Relaxed structures: P63mc ZnO(11-20) on Pmc21 AlInN2(100) [wurtzite (11-20)]

1 cell of ZnO(11-20) on 1 of AlInN2(100), with [0001] along [001]; the film is strained by +3.2% and +2.9% in the plane and −3.2% along its normal. The learned potential PET-MAD placed the film on the substrate, for up to three pairs of terminations. DFT then relaxed up to 6 Å on each side of the interface, with the rest of the substrate held and the rest of the film rigid, and the same atoms of each slab alone.

The interface (12 Al, 12 In, 24 N, 28 O and 28 Zn atoms), relaxed in r2SCAN+rVV10:
104
Lattice="5.3682 0 0 0 5.7621 0 0 0 53.76" pbc="T T F"
In 2.756 0.914 7.037
N 4.811 1.071 6.995
N 2.125 4.695 6.997
In 0.07 4.851 7.034
N 1.869 2.113 8.54
N 4.555 3.653 8.54
Al 5.357 1.951 8.556
Al 2.674 3.813 8.556
In 2.675 1.01 10.219
N 4.859 1.095 10.223
N 2.175 4.669 10.224
In 5.359 4.753 10.22
Al 0.011 1.957 11.855
N 1.888 2.109 11.855
N 4.572 3.653 11.855
Al 2.695 3.805 11.855
In 2.688 1.014 13.499
N 4.87 1.093 13.499
In 0.004 4.748 13.499
N 2.185 4.669 13.499
Al 0.011 1.957 15.143
N 1.888 2.109 15.143
N 4.572 3.653 15.143
Al 2.695 3.805 15.143
In 2.688 1.014 16.787
N 4.87 1.093 16.787
In 0.004 4.748 16.787
N 2.185 4.669 16.787
Al 0.011 1.957 18.432
N 1.888 2.109 18.432
N 4.572 3.653 18.432
Al 2.695 3.805 18.432
In 2.688 1.014 20.076
N 4.87 1.093 20.076
In 0.004 4.748 20.076
N 2.185 4.669 20.076
Al 0.011 1.958 21.71
N 1.892 2.103 21.725
N 4.576 3.659 21.725
Al 2.695 3.804 21.71
N 4.859 1.09 23.34
N 2.174 4.671 23.34
In 2.675 1.014 23.384
In 5.359 4.747 23.384
Al 0.006 1.962 24.957
Al 2.69 3.797 24.957
N 1.88 2.103 25.056
N 4.565 3.656 25.056
O 4.785 0.966 26.397
O 2.101 4.792 26.398
Zn 2.696 0.994 26.464
Zn 0.012 4.764 26.464
Zn 0.089 1.949 28.038
Zn 2.773 3.808 28.038
O 2.087 1.942 28.106
O 4.771 3.815 28.106
Zn 2.789 0.927 29.633
O 4.784 0.928 29.6
Zn 0.105 4.829 29.634
O 2.1 4.828 29.6
Zn 0.1 1.941 31.168
O 2.095 1.954 31.184
Zn 2.784 3.814 31.167
O 4.779 3.802 31.185
Zn 2.787 0.937 32.731
O 4.786 0.923 32.733
Zn 0.103 4.819 32.732
O 2.102 4.832 32.731
Zn 0.103 1.938 34.297
O 2.102 1.951 34.296
Zn 2.787 3.818 34.296
O 4.786 3.804 34.297
Zn 2.787 0.937 35.861
O 4.786 0.923 35.862
Zn 0.103 4.819 35.861
O 2.102 4.832 35.861
Zn 0.103 1.938 37.426
O 2.102 1.951 37.425
Zn 2.787 3.818 37.425
O 4.786 3.804 37.427
Zn 2.787 0.937 38.99
O 4.786 0.923 38.991
Zn 0.103 4.819 38.991
O 2.102 4.832 38.99
Zn 0.103 1.938 40.555
O 2.102 1.951 40.555
Zn 2.787 3.818 40.555
O 4.786 3.804 40.556
Zn 2.787 0.937 42.12
O 4.786 0.923 42.12
Zn 0.103 4.819 42.12
O 2.102 4.832 42.119
O 2.113 1.941 43.684
Zn 0.115 1.953 43.65
Zn 2.799 3.804 43.651
O 4.797 3.818 43.686
O 2.105 4.813 45.25
Zn 2.795 0.899 45.298
O 4.789 0.948 45.25
Zn 0.111 4.861 45.297
Zn 0.246 2.175 46.528
Zn 2.932 3.588 46.532
O 2.077 1.942 46.769
O 4.762 3.823 46.771

The strained slab of P63mc ZnO(11-20) alone (28 O and 28 Zn atoms), relaxed in r2SCAN+rVV10:
56
Lattice="5.3682 0 0 0 5.7621 0 0 0 33.6" pbc="T T F"
O 4.739 0.937 6.676
O 2.056 4.821 6.676
Zn 2.91 0.706 6.92
Zn 0.226 5.052 6.917
Zn 0.087 1.978 8.147
Zn 2.772 3.778 8.147
O 2.083 1.931 8.2
O 4.767 3.828 8.197
Zn 2.775 0.922 9.798
O 4.775 0.935 9.758
Zn 0.091 4.832 9.797
O 2.091 4.822 9.76
Zn 0.083 1.938 11.32
O 2.083 1.956 11.332
Zn 2.768 3.816 11.32
O 4.768 3.8 11.331
Zn 2.772 0.936 12.885
O 4.771 0.922 12.886
Zn 0.087 4.818 12.885
O 2.087 4.832 12.885
Zn 0.087 1.937 14.45
O 2.087 1.951 14.449
Zn 2.772 3.817 14.449
O 4.771 3.804 14.45
Zn 2.772 0.936 16.014
O 4.771 0.922 16.015
Zn 0.087 4.818 16.015
O 2.087 4.832 16.014
Zn 0.087 1.937 17.579
O 2.087 1.951 17.579
Zn 2.772 3.817 17.579
O 4.771 3.804 17.58
Zn 2.772 0.936 19.143
O 4.771 0.922 19.144
Zn 0.087 4.818 19.144
O 2.087 4.832 19.143
Zn 0.087 1.937 20.709
O 2.087 1.951 20.708
Zn 2.772 3.817 20.708
O 4.771 3.804 20.709
Zn 2.772 0.936 22.273
O 4.771 0.922 22.274
Zn 0.087 4.818 22.273
O 2.087 4.832 22.273
O 2.098 1.94 23.838
Zn 0.1 1.952 23.803
Zn 2.784 3.803 23.804
O 4.782 3.817 23.839
O 4.774 0.947 25.403
O 2.09 4.812 25.403
Zn 0.096 4.861 25.45
Zn 2.78 0.898 25.451
Zn 0.231 2.174 26.682
Zn 2.917 3.588 26.685
O 2.062 1.942 26.922
O 4.747 3.822 26.924

The interface (12 Al, 12 In, 24 N, 28 O and 28 Zn atoms), relaxed in r2SCAN+rVV10:
104
Lattice="5.3682 0 0 0 5.7621 0 0 0 53.76" pbc="T T F"
N 1.823 2.096 6.846
N 4.508 3.668 6.844
Al 0.074 2.176 7.159
Al 2.759 3.588 7.16
In 2.658 0.976 8.43
In 5.342 4.79 8.431
N 4.833 1.093 8.552
N 2.15 4.671 8.553
N 1.902 2.084 10.14
N 4.587 3.679 10.14
Al 0.015 1.969 10.188
Al 2.7 3.794 10.188
In 2.688 1.014 11.801
N 4.87 1.093 11.801
In 0.004 4.748 11.801
N 2.185 4.669 11.801
Al 0.011 1.957 13.445
N 1.888 2.109 13.445
N 4.572 3.653 13.445
Al 2.695 3.805 13.445
In 2.688 1.014 15.089
N 4.87 1.093 15.089
In 0.004 4.748 15.089
N 2.185 4.669 15.089
Al 0.011 1.957 16.733
N 1.888 2.109 16.733
N 4.572 3.653 16.733
Al 2.695 3.805 16.733
In 2.688 1.014 18.377
N 4.87 1.093 18.377
In 0.004 4.748 18.377
N 2.185 4.669 18.377
Al 0.011 1.957 20.021
N 1.888 2.109 20.021
N 4.572 3.653 20.021
Al 2.695 3.805 20.021
N 4.859 1.088 21.648
N 2.175 4.673 21.649
In 2.679 1.014 21.671
In 5.363 4.747 21.671
Al 5.365 1.95 23.29
N 1.874 2.113 23.326
N 4.558 3.647 23.326
Al 2.681 3.81 23.29
In 2.685 1.003 24.948
N 4.824 1.055 24.865
N 2.14 4.704 24.866
In 0.001 4.756 24.949
Zn 5.362 1.899 26.576
Zn 2.678 3.858 26.576
O 2.018 1.965 26.718
O 4.702 3.792 26.717
Zn 2.726 0.93 28.249
O 4.719 0.923 28.196
Zn 0.042 4.825 28.249
O 2.034 4.833 28.197
Zn 0.033 1.941 29.757
O 2.026 1.955 29.786
Zn 2.717 3.814 29.757
O 4.71 3.8 29.786
Zn 2.717 0.931 31.335
O 4.711 0.922 31.322
Zn 0.033 4.823 31.335
O 2.027 4.832 31.322
Zn 0.024 1.937 32.885
O 2.023 1.951 32.884
Zn 2.708 3.817 32.885
O 4.707 3.804 32.886
Zn 2.708 0.936 34.449
Zn 0.024 4.818 34.45
O 2.023 4.832 34.449
O 4.707 0.923 34.45
Zn 0.024 1.937 36.014
O 2.023 1.951 36.014
Zn 2.708 3.817 36.014
O 4.707 3.804 36.015
Zn 2.708 0.936 37.578
O 4.707 0.923 37.58
Zn 0.024 4.818 37.579
O 2.023 4.832 37.578
Zn 0.024 1.937 39.144
O 2.023 1.951 39.143
Zn 2.708 3.817 39.143
O 4.707 3.804 39.144
Zn 2.708 0.936 40.708
O 4.707 0.923 40.709
Zn 0.024 4.818 40.708
O 2.023 4.832 40.708
Zn 0.024 1.937 42.273
O 2.023 1.951 42.272
Zn 2.708 3.817 42.272
O 4.707 3.804 42.274
Zn 2.72 0.922 43.804
O 4.718 0.936 43.839
Zn 0.036 4.834 43.803
O 2.034 4.821 43.837
O 2.026 1.931 45.403
Zn 0.032 1.98 45.45
O 4.711 3.828 45.403
Zn 2.717 3.779 45.451
Zn 2.853 0.707 46.685
Zn 0.168 5.056 46.681
O 4.683 0.941 46.924
O 1.998 4.823 46.922
